Relaxed structures from a DFT study of CH3I adsorbed on Al/Ni-terminated NiAl(110)

They can include metastable forms and reference structures, such as a clean host or a free molecule. Learned potentials proposed many of the starting structures, and made any amorphous part.

A slab (Al32CH3INi32), relaxed in rev-vdW-DF2 with the first 32 atoms held:
69
Lattice="9.9787 0 0 -3.3262 9.408 0 0 0 25" pbc="T T F"
Ni 0 0 6
Al 2.495 0 6
Ni 4.989 0 6
Al 7.484 0 6
Al -0.832 2.352 6
Ni 1.663 2.352 6
Al 4.158 2.352 6
Ni 6.652 2.352 6
Ni -1.663 4.704 6
Al 0.832 4.704 6
Ni 3.326 4.704 6
Al 5.821 4.704 6
Al -2.495 7.056 6
Ni 0 7.056 6
Al 2.495 7.056 6
Ni 4.989 7.056 6
Al 0.832 1.176 8.037
Ni 3.326 1.176 8.037
Al 5.821 1.176 8.037
Ni 8.316 1.176 8.037
Ni 0 3.528 8.037
Al 2.495 3.528 8.037
Ni 4.989 3.528 8.037
Al 7.484 3.528 8.037
Al -0.832 5.88 8.037
Ni 1.663 5.88 8.037
Al 4.158 5.88 8.037
Ni 6.653 5.88 8.037
Ni -1.663 8.232 8.037
Al 0.832 8.232 8.037
Ni 3.326 8.232 8.037
Al 5.821 8.232 8.037
Ni 1.665 2.362 10.019
Ni -1.654 4.707 10.019
Ni 3.332 4.702 10.034
Ni -0.004 7.06 10.034
Ni 4.98 7.051 10.019
Ni 1.663 9.398 10.019
Al 2.494 0.002 10.052
Al 7.495 0.014 10.087
Ni 9.972 0.003 10.058
Ni 6.659 2.347 10.057
Al 9.138 2.338 10.089
Al 4.158 2.351 10.053
Al 0.837 4.71 10.055
Al 5.824 4.703 10.052
Al 2.491 7.05 10.057
Al -2.495 7.054 10.052
Ni 3.325 1.175 11.98
Ni 4.996 3.526 11.979
Ni 0.018 3.551 11.975
Ni 1.663 5.878 11.993
Ni 6.655 5.874 11.98
Ni -1.663 8.234 11.978
Ni 3.315 8.212 11.975
Al 0.868 1.19 12.117
Al 5.782 1.164 12.115
Ni 8.324 1.175 12.122
Al 7.489 3.561 12.121
Al 5.827 8.185 12.114
Al 2.502 3.528 12.164
Al -0.832 5.885 12.165
Al 4.16 5.875 12.168
Al 0.83 8.232 12.167
I 8.132 0.859 14.757
H -0.378 3.106 14.96
C -0.606 2.374 15.743
H 0.291 1.865 16.103
H 8.777 2.799 16.555

A slab (Al32CH3INi32), relaxed in rev-vdW-DF2 with the first 32 atoms held:
69
Lattice="9.9787 0 0 -3.3262 9.408 0 0 0 25" pbc="T T F"
Ni 0 0 6
Al 2.495 0 6
Ni 4.989 0 6
Al 7.484 0 6
Al -0.832 2.352 6
Ni 1.663 2.352 6
Al 4.158 2.352 6
Ni 6.652 2.352 6
Ni -1.663 4.704 6
Al 0.832 4.704 6
Ni 3.326 4.704 6
Al 5.821 4.704 6
Al -2.495 7.056 6
Ni 0 7.056 6
Al 2.495 7.056 6
Ni 4.989 7.056 6
Al 0.832 1.176 8.037
Ni 3.326 1.176 8.037
Al 5.821 1.176 8.037
Ni 8.316 1.176 8.037
Ni 0 3.528 8.037
Al 2.495 3.528 8.037
Ni 4.989 3.528 8.037
Al 7.484 3.528 8.037
Al -0.832 5.88 8.037
Ni 1.663 5.88 8.037
Al 4.158 5.88 8.037
Ni 6.653 5.88 8.037
Ni -1.663 8.232 8.037
Al 0.832 8.232 8.037
Ni 3.326 8.232 8.037
Al 5.821 8.232 8.037
Ni 6.653 2.362 10.019
Ni -1.659 4.7 10.034
Ni 3.336 4.709 10.019
Ni -0.009 7.053 10.019
Ni 4.984 7.058 10.034
Ni 6.651 9.398 10.019
Al 2.504 0.014 10.089
Ni 4.983 0.005 10.057
Al 7.484 0.001 10.052
Al -0.831 2.35 10.052
Ni 1.671 2.349 10.058
Al 4.148 2.338 10.087
Al 0.832 4.706 10.052
Al 5.825 4.71 10.057
Al 7.48 7.05 10.055
Al 2.492 7.057 10.052
Ni 8.317 1.176 11.98
Ni 0.001 3.525 11.978
Ni 5.002 3.548 11.975
Ni 1.661 5.885 11.98
Ni 6.653 5.882 11.993
Ni -1.681 8.208 11.976
Ni 3.32 8.233 11.979
Al 0.796 1.161 12.117
Ni 3.318 1.178 12.122
Al 5.861 1.187 12.114
Al 2.488 3.575 12.113
Al 0.827 8.199 12.12
Al 7.486 3.528 12.167
Al -0.831 5.875 12.165
Al 4.156 5.884 12.168
Al 5.814 8.231 12.164
I 3.521 1.495 14.756
H -1.191 8.606 14.999
C -1.052 9.397 15.745
H 1.331 0.478 16.003
H -0.503 9.054 16.626

A slab (Al32CH3INi32), relaxed in rev-vdW-DF2 with the first 32 atoms held:
69
Lattice="9.9787 0 0 -3.3262 9.408 0 0 0 25" pbc="T T F"
Ni 0 0 6
Al 2.495 0 6
Ni 4.989 0 6
Al 7.484 0 6
Al -0.832 2.352 6
Ni 1.663 2.352 6
Al 4.158 2.352 6
Ni 6.652 2.352 6
Ni -1.663 4.704 6
Al 0.832 4.704 6
Ni 3.326 4.704 6
Al 5.821 4.704 6
Al -2.495 7.056 6
Ni 0 7.056 6
Al 2.495 7.056 6
Ni 4.989 7.056 6
Al 0.832 1.176 8.037
Ni 3.326 1.176 8.037
Al 5.821 1.176 8.037
Ni 8.316 1.176 8.037
Ni 0 3.528 8.037
Al 2.495 3.528 8.037
Ni 4.989 3.528 8.037
Al 7.484 3.528 8.037
Al -0.832 5.88 8.037
Ni 1.663 5.88 8.037
Al 4.158 5.88 8.037
Ni 6.653 5.88 8.037
Ni -1.663 8.232 8.037
Al 0.832 8.232 8.037
Ni 3.326 8.232 8.037
Al 5.821 8.232 8.037
Ni 1.664 2.362 10.019
Ni -1.654 4.707 10.019
Ni 3.332 4.702 10.034
Ni -0.004 7.06 10.034
Ni 4.979 7.051 10.019
Ni 1.663 9.398 10.019
Al 2.494 0.002 10.052
Al 7.494 0.014 10.087
Ni 9.971 0.003 10.058
Ni 6.659 2.347 10.057
Al 9.138 2.338 10.089
Al 4.158 2.351 10.052
Al 0.836 4.71 10.055
Al 5.823 4.703 10.052
Al 2.49 7.05 10.057
Al -2.495 7.054 10.052
Ni 3.325 1.176 11.98
Ni 4.995 3.527 11.979
Ni 0.018 3.552 11.976
Ni 1.663 5.878 11.993
Ni 6.655 5.875 11.98
Ni -1.664 8.235 11.978
Ni 3.314 8.213 11.976
Al 0.867 1.19 12.117
Al 5.781 1.165 12.115
Ni 8.323 1.174 12.123
Al 7.489 3.561 12.121
Al 5.827 8.185 12.114
Al 2.502 3.528 12.164
Al -0.832 5.885 12.165
Al 4.16 5.875 12.168
Al 0.829 8.232 12.167
I 8.129 0.866 14.76
H -0.435 3.146 14.979
C -0.595 2.371 15.738
H 0.338 1.874 16.016
H 8.83 2.738 16.606

A slab (Al32CH3INi32), relaxed in rev-vdW-DF2 with the first 32 atoms held:
69
Lattice="9.9787 0 0 -3.3262 9.408 0 0 0 25" pbc="T T F"
Ni 0 0 6
Al 2.495 0 6
Ni 4.989 0 6
Al 7.484 0 6
Al -0.832 2.352 6
Ni 1.663 2.352 6
Al 4.158 2.352 6
Ni 6.652 2.352 6
Ni -1.663 4.704 6
Al 0.832 4.704 6
Ni 3.326 4.704 6
Al 5.821 4.704 6
Al -2.495 7.056 6
Ni 0 7.056 6
Al 2.495 7.056 6
Ni 4.989 7.056 6
Al 0.832 1.176 8.037
Ni 3.326 1.176 8.037
Al 5.821 1.176 8.037
Ni 8.316 1.176 8.037
Ni 0 3.528 8.037
Al 2.495 3.528 8.037
Ni 4.989 3.528 8.037
Al 7.484 3.528 8.037
Al -0.832 5.88 8.037
Ni 1.663 5.88 8.037
Al 4.158 5.88 8.037
Ni 6.653 5.88 8.037
Ni -1.663 8.232 8.037
Al 0.832 8.232 8.037
Ni 3.326 8.232 8.037
Al 5.821 8.232 8.037
Ni 0 0.001 10.028
Ni 1.663 2.351 10.027
Ni 6.653 2.352 10.032
Ni -1.663 4.704 10.03
Ni 3.327 4.704 10.03
Ni 0.002 7.056 10.028
Ni 4.99 7.055 10.029
Ni 1.663 9.406 10.027
Al 2.495 0 10.059
Al 7.484 -0.001 10.056
Al -0.83 2.351 10.057
Al 4.159 2.353 10.062
Al 0.832 4.704 10.056
Al 5.82 4.703 10.062
Al -2.495 7.056 10.06
Al 2.494 7.056 10.057
Ni 3.326 1.174 11.981
Ni 8.317 1.173 11.98
Ni 0.004 3.527 11.98
Ni 4.992 3.528 11.995
Ni 1.663 5.879 11.981
Ni 6.653 5.878 11.987
Ni -1.662 8.232 11.982
Ni 3.326 8.232 11.981
Al 0.833 1.175 12.161
Al 5.822 1.168 12.152
Al 2.491 3.526 12.154
Al 7.501 3.519 12.154
Al -0.826 5.881 12.155
Al 4.148 5.889 12.153
Al 0.832 8.231 12.16
Al 5.821 8.234 12.156
I 5.861 4.587 14.975
C 5.881 4.39 17.185
H 6.749 3.777 17.439
H 4.943 3.906 17.468
H 5.96 5.4 17.592

A slab (Al32CH3INi32), relaxed in rev-vdW-DF2 with the first 32 atoms held:
69
Lattice="9.9787 0 0 -3.3262 9.408 0 0 0 25" pbc="T T F"
Ni 0 0 6
Al 2.495 0 6
Ni 4.989 0 6
Al 7.484 0 6
Al -0.832 2.352 6
Ni 1.663 2.352 6
Al 4.158 2.352 6
Ni 6.652 2.352 6
Ni -1.663 4.704 6
Al 0.832 4.704 6
Ni 3.326 4.704 6
Al 5.821 4.704 6
Al -2.495 7.056 6
Ni 0 7.056 6
Al 2.495 7.056 6
Ni 4.989 7.056 6
Al 0.832 1.176 8.037
Ni 3.326 1.176 8.037
Al 5.821 1.176 8.037
Ni 8.316 1.176 8.037
Ni 0 3.528 8.037
Al 2.495 3.528 8.037
Ni 4.989 3.528 8.037
Al 7.484 3.528 8.037
Al -0.832 5.88 8.037
Ni 1.663 5.88 8.037
Al 4.158 5.88 8.037
Ni 6.653 5.88 8.037
Ni -1.663 8.232 8.037
Al 0.832 8.232 8.037
Ni 3.326 8.232 8.037
Al 5.821 8.232 8.037
Ni 9.976 0.002 10.026
Ni 1.661 2.353 10.026
Ni 6.653 2.353 10.027
Ni 3.326 4.702 10.026
Ni 8.315 4.703 10.027
Ni 0.003 7.062 10.044
Ni 4.991 7.057 10.026
Ni 1.659 9.403 10.044
Al 2.491 0.002 10.057
Al 7.486 0.003 10.054
Al -0.831 2.352 10.061
Al 4.159 2.354 10.055
Al 0.829 4.701 10.054
Al 5.821 4.704 10.06
Al 2.498 7.054 10.056
Al 7.483 7.054 10.055
Ni 3.327 1.178 11.972
Ni 8.317 1.173 11.985
Ni 0.003 3.528 11.985
Ni 4.99 3.526 11.983
Ni 1.665 5.872 11.97
Ni 6.654 5.88 11.983
Ni -1.665 8.23 11.972
Ni 3.334 8.233 11.97
Al 0.834 1.174 12.162
Al 5.827 1.18 12.153
Al 2.496 3.526 12.159
Al 7.486 3.527 12.158
Al -0.833 5.873 12.152
Al 4.158 5.88 12.152
Al 0.837 8.227 12.209
Al 5.823 8.231 12.159
I 0.688 8.323 15.244
H 2.198 6.107 15.257
H 3.262 7.569 15.275
C 2.392 7.078 15.721
H 2.456 7.018 16.811
